Relaxed surfaces of GaInSb2 (Pna21)

Miller indices refer to the conventional cell with roughly a = 7.7 Å, b = 8.9 Å, c = 7.4 Å. A slab's termination, or an adsorbate's site, needn't be the most stable one. Unless it was free, the lattice is the bulk crystal's, which may come from another functional.

A (100) slab (8 Ga, 8 In and 16 Sb atoms), relaxed in r2SCAN:
32
Lattice="7.3677 0 0 0 8.9429 0 0 0 27.3971" pbc="T T F"
Sb 6.674 7.731 6.889
Sb 6.433 3.456 7.032
In 4.08 7.806 7.812
Ga 4.025 3.387 7.927
Sb 2.568 5.51 8.442
Ga 7.182 5.609 8.431
In 7.197 1.11 8.456
Sb 2.736 1.207 8.659
Sb 6.476 5.673 11.012
In 3.633 5.582 11.117
Sb 6.308 1.025 11.163
Ga 3.637 1.112 11.196
Ga 7.304 7.817 12.349
In 7.317 3.354 12.397
Sb 2.61 7.909 12.361
Sb 2.787 3.259 12.512
Sb 6.471 7.731 14.885
Ga 3.62 3.345 15.048
Sb 6.294 3.437 15.036
In 3.633 7.825 15
Sb 2.625 5.497 16.234
Ga 7.321 5.584 16.201
In 7.317 1.11 16.28
Sb 2.792 1.202 16.385
Sb 6.42 5.678 18.738
In 3.513 5.581 18.942
Sb 6.251 1.038 18.955
Ga 3.498 1.137 18.966
Ga 0.341 7.858 19.47
In 0.396 3.335 19.585
Sb 2.749 7.928 20.365
Sb 2.99 3.259 20.508

A (010) slab (8 Ga, 8 In and 16 Sb atoms), relaxed in r2SCAN:
32
Lattice="7.3677 0 0 0 7.73 0 0 0 30.1764" pbc="T T F"
Sb 6.352 3.453 6.937
Sb 2.901 0.599 7.112
In 0.234 1.114 7.79
Ga 3.961 2.888 7.815
In 7.299 4.479 9.413
Sb 2.787 4.628 9.406
Ga 3.624 7.181 9.406
Sb 6.302 7.139 9.615
Sb 2.626 0.561 11.614
In 3.635 3.205 11.736
Ga 7.321 0.608 11.768
Sb 6.481 3.141 11.803
Ga 7.327 4.477 13.945
Sb 6.487 6.999 13.903
In 3.649 7.067 13.951
Sb 2.626 4.432 14.077
Sb 6.31 3.298 16.1
In 7.333 0.663 16.225
Ga 3.643 3.253 16.232
Sb 2.803 0.731 16.274
In 7.319 4.525 18.44
Sb 2.797 4.589 18.373
Ga 3.637 7.122 18.408
Sb 6.31 7.169 18.562
Sb 2.618 0.591 20.561
Ga 7.308 0.549 20.771
Sb 6.471 3.102 20.77
In 3.616 3.251 20.763
Ga 0.277 4.842 22.362
In 3.917 6.616 22.387
Sb 6.585 7.131 23.064
Sb 2.668 4.277 23.239

A (120) slab (12 Ga, 12 In and 24 Sb atoms), relaxed in r2SCAN:
48
Lattice="7.3677 0 0 0 17.8603 0 0 0 23.613" pbc="T T F"
Sb 2.729 17.843 6.856
Sb 2.955 4.621 6.959
Sb 2.743 13.243 7.025
Sb 2.972 8.949 7.117
In 0.368 4.458 7.89
In 0.334 8.97 7.922
Ga 0.331 13.399 7.907
Ga 0.38 17.809 7.887
In 3.499 2.23 8.421
In 3.485 15.599 8.439
Ga 3.497 6.729 8.514
Ga 3.489 11.166 8.527
Sb 6.236 11.293 8.51
Sb 6.403 15.62 8.467
Sb 6.404 2.093 8.662
Sb 6.237 6.699 8.729
Sb 2.602 6.671 11.033
Sb 2.605 2.105 11.134
Sb 2.769 11.273 11.098
Ga 7.295 2.205 11.207
Ga 7.294 6.643 11.207
In 7.292 11.161 11.188
Sb 2.772 15.649 11.206
In 7.292 15.658 11.209
Ga 3.612 0.008 12.406
In 3.608 4.416 12.404
Sb 6.456 4.425 12.407
In 3.608 8.912 12.425
Ga 3.611 13.431 12.406
Sb 6.289 0.108 12.479
Sb 6.453 8.801 12.515
Sb 6.286 13.403 12.58
Sb 2.553 13.375 14.884
Sb 2.72 0.121 14.951
Sb 2.719 4.454 15.146
Sb 2.552 8.781 15.103
Ga 7.173 8.908 15.086
Ga 7.181 13.345 15.099
In 7.169 4.475 15.174
In 7.182 17.843 15.192
Ga 4.064 2.264 15.726
Ga 4.015 6.675 15.706
In 4.018 11.103 15.691
In 4.052 15.615 15.723
Sb 6.656 11.125 16.496
Sb 6.427 6.83 16.588
Sb 6.638 15.452 16.654
Sb 6.413 2.231 16.757

A (110) slab (8 Ga, 8 In and 16 Sb atoms), relaxed in r2SCAN with the first 13 atoms held:
32
Lattice="7.3677 0 0 0 11.8207 0 0 0 25.2143" pbc="T T F"
Sb 6.526 6.189 10.607
In 3.687 6.309 10.592
In 0.003 1.267 11.596
Sb 2.842 1.235 11.713
Ga 3.682 10.563 12.094
Sb 6.352 10.516 12.196
Sb 2.668 5.344 13.049
Ga 7.366 5.452 13.018
Sb 6.352 3.056 13.536
Ga 3.682 2.947 13.568
Sb 2.668 9.703 14.39
Ga 7.366 9.657 14.492
Sb 6.526 7.164 14.873
Sb 2.766 0.437 6.986
Sb 6.424 9.67 7.483
Ga 0.326 0.102 7.841
Ga 3.99 10.312 8.19
Sb 2.827 4.801 8.324
Sb 6.474 2.125 9.008
In 3.573 2.178 9.11
Ga 0.444 4.382 9.183
In 7.331 8.896 10.066
Sb 2.829 8.981 10.145
In 3.662 7.097 15.059
In 4.114 11.563 15.933
In 7.254 1.987 16.037
Sb 2.788 2.224 15.993
Sb 6.725 11.077 16.677
In 0.35 5.759 17.024
Ga 4.055 4.128 17.327
Sb 2.961 6.458 17.747
Sb 6.431 3.609 18.249

A (320) slab (20 Ga, 20 In and 40 Sb atoms), relaxed in r2SCAN:
80
Lattice="7.3677 0 0 0 30.9645 0 0 0 23.5127" pbc="T T F"
Sb 6.561 0.543 6.927
Sb 2.65 3.366 6.934
Sb 2.658 10.932 7.03
Sb 6.552 23.571 7.049
Sb 6.333 8.375 7.074
Sb 2.866 26.738 7.09
Sb 6.331 15.915 7.191
Sb 2.878 18.819 7.197
In 3.933 1.026 7.757
Ga 0.26 2.761 7.784
In 3.938 24.242 7.778
In 0.259 26.037 7.802
Ga 3.886 8.808 7.889
Ga 0.207 10.532 7.854
Ga 3.899 16.526 7.917
In 0.21 18.32 7.877
In 3.599 4.403 9.405
In 7.286 7.137 9.448
In 3.608 12.127 9.432
Sb 6.454 12.299 9.449
Sb 2.591 14.799 9.394
Ga 7.271 14.86 9.446
Ga 7.271 22.647 9.443
Sb 6.457 4.397 9.492
Ga 3.59 19.942 9.505
Sb 2.586 22.427 9.46
Ga 3.582 27.684 9.475
In 7.286 30.411 9.452
Sb 2.769 7.138 9.587
Sb 6.269 20.161 9.551
Sb 6.273 27.744 9.586
Sb 2.763 30.235 9.636
Sb 2.603 3.092 11.732
Ga 7.286 3.207 11.733
Sb 6.452 15.988 11.731
In 3.602 16.076 11.728
In 3.599 23.848 11.703
Sb 6.452 23.918 11.652
Sb 2.604 26.507 11.658
Ga 7.289 26.458 11.69
Ga 3.602 0.623 11.78
Sb 6.287 0.738 11.781
Ga 3.605 8.336 11.823
In 7.283 10.946 11.81
In 7.285 18.719 11.785
Sb 2.768 18.806 11.782
Sb 6.288 8.288 11.855
Sb 2.768 10.877 11.86
Sb 6.447 4.559 13.876
Sb 2.589 7.051 13.927
Sb 6.453 27.656 13.925
Ga 7.266 7.11 14.038
Sb 2.585 14.634 13.962
Ga 7.274 14.852 14.007
Sb 2.773 30.397 14.021
In 3.602 4.383 14.061
Ga 3.587 12.147 14.07
Sb 6.27 12.368 14.053
Ga 3.588 19.935 14.067
Sb 6.275 19.996 14.119
Sb 2.77 22.495 14.063
In 7.292 22.668 14.081
In 3.603 27.658 14.064
In 7.283 30.391 14.108
In 3.894 16.475 15.636
Ga 0.215 18.268 15.596
Ga 0.202 25.986 15.623
Ga 3.944 1.069 15.729
In 3.942 8.757 15.711
In 0.254 10.553 15.735
Ga 3.891 24.263 15.659
In 0.249 2.804 15.756
Sb 6.562 15.976 16.315
Sb 2.648 18.879 16.322
Sb 6.55 8.056 16.423
Sb 2.65 26.419 16.439
Sb 2.868 11.223 16.463
Sb 6.341 23.862 16.483
Sb 6.334 0.464 16.579
Sb 2.877 3.287 16.586

A (210) slab (12 Ga, 12 In and 24 Sb atoms), relaxed in r2SCAN with the first 20 atoms held:
48
Lattice="7.3677 0 0 0 19.4848 0 0 0 24.5517" pbc="T T F"
In 0.003 6.416 10.184
Sb 2.842 6.351 10.286
Sb 6.526 11.408 10.718
In 3.687 11.528 10.739
In 0.003 14.091 11.078
Sb 2.842 14.21 11.1
Sb 6.526 19.268 11.532
In 3.687 19.202 11.633
Sb 2.668 2.35 11.833
Ga 7.366 2.275 11.917
Ga 3.682 7.428 12.569
Sb 6.352 7.54 12.572
Sb 2.668 9.869 12.794
Ga 7.366 9.981 12.797
Ga 3.682 15.134 13.449
Sb 6.352 15.059 13.533
In 0.003 17.692 13.732
Sb 2.842 17.626 13.834
Sb 6.526 3.199 14.266
In 3.687 3.318 14.287
Sb 6.66 19.424 6.969
Sb 2.95 3.132 7.354
In 4.077 0.598 7.782
Sb 6.663 7.84 7.801
In 0.36 2.303 7.999
Sb 2.752 10.747 8.144
In 4.042 8.323 8.644
Sb 6.514 15.586 8.798
Ga 0.371 9.965 8.857
Sb 2.637 18.093 9.194
Ga 7.26 18.111 9.229
Ga 4.079 15.936 9.552
Ga 3.647 3.821 9.831
Sb 6.345 3.781 9.966
In 7.331 5.924 14.71
Sb 2.835 6.01 14.654
Ga 0.391 13.331 14.904
Sb 6.473 11.049 15.09
In 3.569 11.084 15.209
Sb 2.822 13.8 15.616
Ga 4.014 19.219 15.581
Ga 0.317 1.347 15.737
Sb 6.455 18.613 16.287
Sb 2.761 1.806 16.538
Ga 4.041 7.463 16.507
In 0.379 9.113 16.727
Sb 6.417 6.719 17.284
Sb 2.989 9.588 17.583

A (210) slab (24 Ga, 24 In and 48 Sb atoms), relaxed in r2SCAN:
96
Lattice="7.3677 0 0 0 38.9696 0 0 0 25.3656" pbc="T T F"
Sb 6.565 0.02 6.972
Sb 2.862 3.165 7.411
Sb 6.585 27.338 7.718
In 3.972 0.621 7.799
Sb 6.549 7.919 7.788
In 0.258 2.368 8.035
Sb 2.648 30.158 8.033
Sb 2.635 10.717 8.119
In 3.967 27.757 8.58
In 3.919 8.297 8.669
Sb 6.382 35.167 8.682
Sb 6.317 15.649 8.82
Ga 0.258 29.454 8.813
Ga 0.245 10.024 8.9
Sb 2.64 18.153 8.991
Sb 2.537 37.601 9.208
Ga 7.166 37.659 9.214
Sb 6.383 23.138 9.559
Ga 3.968 35.435 9.551
Ga 3.873 15.976 9.702
Ga 0.197 17.708 9.828
Ga 3.58 3.828 9.885
Sb 6.269 3.855 10.006
In 7.178 25.823 10.072
In 7.28 6.521 10.157
Sb 2.705 25.825 10.226
Sb 2.755 6.34 10.342
Ga 3.977 23.531 10.419
In 3.606 30.947 10.589
In 3.575 11.46 10.698
Sb 6.464 30.942 10.659
Sb 6.437 11.444 10.791
In 7.269 33.687 10.918
In 7.29 14.171 11.04
Sb 2.762 33.656 11.066
Sb 2.77 14.151 11.245
In 3.614 19.127 11.479
Sb 6.435 38.777 11.54
Sb 6.464 19.304 11.601
Ga 7.266 21.881 11.716
In 3.582 38.711 11.653
Sb 2.598 21.787 11.806
Ga 7.287 2.318 11.934
Sb 2.6 2.39 11.907
Ga 3.59 26.927 12.512
Sb 6.275 27.003 12.503
Ga 3.588 7.426 12.637
Sb 6.274 7.514 12.621
Sb 2.59 29.379 12.745
Ga 7.272 29.467 12.728
Sb 2.591 9.891 12.863
Ga 7.274 9.966 12.853
Ga 3.603 34.575 13.432
Sb 6.284 34.504 13.459
Ga 3.583 15.013 13.65
Sb 6.282 15.107 13.56
In 7.266 37.152 13.713
Sb 2.78 17.59 13.765
Sb 2.751 37.087 13.825
In 7.298 17.767 13.887
Sb 6.453 22.743 14.121
Sb 6.446 3.238 14.3
In 3.607 22.723 14.326
In 3.585 3.206 14.448
Sb 2.754 25.45 14.574
Sb 2.78 5.952 14.707
In 7.259 25.434 14.667
In 7.29 5.947 14.777
Ga 0.293 13.363 14.947
Sb 6.439 30.554 15.023
Sb 6.389 11.069 15.139
In 3.596 30.373 15.209
In 3.494 11.071 15.294
Sb 2.586 33.039 15.359
Ga 3.881 19.185 15.538
Ga 7.264 33.066 15.481
Ga 0.189 20.918 15.664
Ga 0.284 1.459 15.814
Sb 2.699 13.755 15.807
Ga 3.482 38.205 16.151
Sb 6.221 38.262 16.158
Sb 6.324 18.741 16.375
Sb 2.633 21.245 16.546
Ga 3.929 26.87 16.465
Ga 3.942 7.44 16.552
Sb 2.698 1.727 16.683
In 0.236 28.597 16.697
In 0.283 9.137 16.786
Sb 6.318 26.177 17.246
Sb 6.332 6.736 17.332
In 3.941 34.526 17.33
Sb 2.901 9.556 17.648
Sb 2.865 28.975 17.577
In 0.288 36.273 17.566
Sb 6.546 33.729 17.955
Sb 2.881 36.874 18.394

A (110) slab (16 Ga, 16 In and 32 Sb atoms), relaxed in r2SCAN:
64
Lattice="7.3677 0 0 0 23.6414 0 0 0 26.5856" pbc="T T F"
Sb 2.677 0.396 6.98
Sb 6.333 21.506 7.463
Ga 0.238 0.109 7.861
Ga 3.895 22.103 8.208
Sb 2.727 4.756 8.27
Sb 2.641 16.503 8.266
Sb 6.553 13.748 8.82
Sb 6.396 2.116 9.068
In 3.495 2.151 9.082
Ga 0.371 4.369 9.207
Ga 0.253 16.088 9.237
In 3.926 14.377 9.55
Sb 2.944 9.057 9.828
In 7.291 20.697 10.009
Sb 2.772 20.759 10.173
In 3.485 6.337 10.507
In 3.6 18.032 10.458
Sb 6.393 6.155 10.61
Sb 6.458 18.024 10.608
In 0.347 8.643 10.673
In 7.285 13.136 11.503
Sb 2.767 1.226 11.683
In 7.288 1.259 11.669
Sb 2.768 12.978 11.72
Ga 3.599 10.416 12.009
Sb 6.282 22.298 12.142
Ga 3.609 22.376 12.134
Sb 6.294 10.539 12.192
Sb 2.607 5.365 13.042
Sb 2.593 17.164 12.985
Ga 7.279 17.277 13.047
Ga 7.29 5.457 13.053
Ga 3.596 2.943 13.539
Ga 3.606 14.763 13.532
Sb 6.291 14.855 13.544
Sb 6.276 3.056 13.6
Sb 2.611 9.68 14.393
Sb 2.599 21.564 14.444
Ga 7.292 21.485 14.451
Ga 7.283 9.803 14.576
Sb 6.452 7.241 14.865
In 3.604 18.96 14.917
Sb 6.451 18.994 14.903
In 3.601 7.084 15.083
In 4.03 11.576 15.912
Sb 2.774 2.196 15.977
Sb 2.709 14.064 15.976
In 7.284 2.188 16.128
In 7.169 13.883 16.078
Sb 6.456 23.102 16.412
In 3.607 23.164 16.577
Sb 6.628 11.162 16.757
In 0.242 5.843 17.035
Ga 3.937 4.131 17.349
Ga 4.055 15.85 17.378
Sb 2.712 18.104 17.518
In 7.178 18.069 17.503
Sb 2.869 6.472 17.766
Sb 6.325 3.717 18.32
Sb 6.411 15.464 18.315
Ga 0.211 21.758 18.377
Ga 3.922 20.111 18.724
Sb 2.649 22.355 19.123
Sb 6.361 19.824 19.606
